Relaxed point defects in La4Au (C2/m)

Each is one defect in a periodic cell, named by the atoms that it adds and removes. Nearby atoms may have rearranged, and its site needn't be the most stable one. Unless it was free, the lattice is the bulk crystal's, which may come from another functional.

One La vacancy (Au10La39), relaxed in PBEsol:
49
Lattice="-0.4611 0 -13.6032 5.7247 -9.2247 -13.3546 -5.7247 -9.2247 13.3546" pbc="T T T"
La 3.792 -9.458 -21.207
Au 2.082 -5.573 -17.67
Au 2.087 -12.936 -17.6
Au 2.056 -9.239 -17.621
La 0.778 -3.611 -15.698
La 0.805 -14.864 -15.607
La 0.77 -11.099 -15.595
La 0.854 -7.399 -15.52
La 3.961 -9.285 -14.237
La 1.413 -3.958 -12.356
La 1.71 -14.611 -12.287
La 1.538 -11.07 -12.34
La 1.807 -7.648 -12.091
Au 4.428 -9.051 -10.966
La 0.605 -16.559 -9.413
La 0.705 -12.856 -9.354
La 0.885 -1.897 -9.359
La 0.752 -9.321 -9.331
La 0.597 -5.484 -9.338
Au 3.135 -7.184 -9.197
La -1.912 -11.074 -7.434
La -1.825 -7.378 -7.389
La -1.855 -3.641 -7.356
La -1.777 -14.747 -7.298
La 1.52 -14.737 -6.259
La 1.498 -7.436 -6.279
La 1.413 -3.718 -6.274
La 1.41 -11.093 -6.213
Au -3.617 -11.052 -4.434
Au -3.618 -7.432 -4.382
La -1.152 -16.676 -4.295
La -1.132 -12.906 -4.267
La -1.113 -9.248 -4.279
La -1.138 -5.563 -4.267
La -1.19 -1.832 -4.308
La -4.936 -9.278 -2.374
La -2.079 -14.668 -1.329
La -2.087 -11.096 -1.257
La -2.035 -7.477 -1.28
La -1.974 -3.773 -1.139
La -4.629 -9.197 0.974
La -1.136 -14.89 1.877
La -1.358 -11.069 2.008
La -1.191 -7.271 1.953
La -1.455 -2.884 2.47
Au -2.456 -13.086 3.993
Au -2.554 -9.092 3.973
Au -2.477 -5.472 4.009
La -4.354 -9.216 6.993

One Au vacancy (Au9La40), relaxed in PBEsol:
49
Lattice="-0.4611 0 -13.6032 5.7247 -9.2247 -13.3546 -5.7247 -9.2247 13.3546" pbc="T T T"
La 3.84 -9.225 -20.764
Au 2.074 -12.91 -17.658
Au 2.052 -9.225 -17.676
Au 2.074 -5.539 -17.658
La 0.76 -14.749 -15.609
La 0.743 -11.062 -15.618
La 0.743 -7.388 -15.618
La 0.76 -3.701 -15.609
La 3.634 -9.225 -14.618
La 1.625 -14.83 -12.296
La 1.457 -11.149 -12.326
La 1.457 -7.3 -12.326
La 1.625 -3.619 -12.296
La 4.448 -9.225 -11.312
La 0.748 -16.663 -9.34
La 0.662 -12.915 -9.346
Au 3.245 -11.193 -9.34
La 0.859 -9.225 -9.299
Au 3.245 -7.257 -9.34
La 0.662 -5.535 -9.346
La 0.748 -1.786 -9.34
La -1.802 -14.745 -7.353
La -1.885 -11 -7.415
La -1.885 -7.45 -7.415
La -1.802 -3.704 -7.353
La 1.492 -14.782 -6.262
La 1.431 -11.079 -6.272
La 1.431 -7.371 -6.272
La 1.492 -3.667 -6.262
La -1.162 -16.617 -4.292
La -1.148 -12.896 -4.309
Au -3.649 -11.061 -4.276
La -1.158 -9.225 -4.298
Au -3.649 -7.388 -4.276
La -1.148 -5.554 -4.309
La -1.162 -1.833 -4.292
La -5.017 -9.225 -2.275
La -2.06 -14.778 -1.288
La -2.06 -3.672 -1.288
La -2.009 -11.077 -1.206
La -2.009 -7.373 -1.206
La -4.249 -9.225 0.932
La -1.167 -14.685 1.92
La -1.167 -3.765 1.92
La -1.38 -10.796 2.25
La -1.38 -7.654 2.25
Au -2.509 -12.946 4.048
Au -2.509 -5.503 4.048
La -4.335 -9.225 7.154
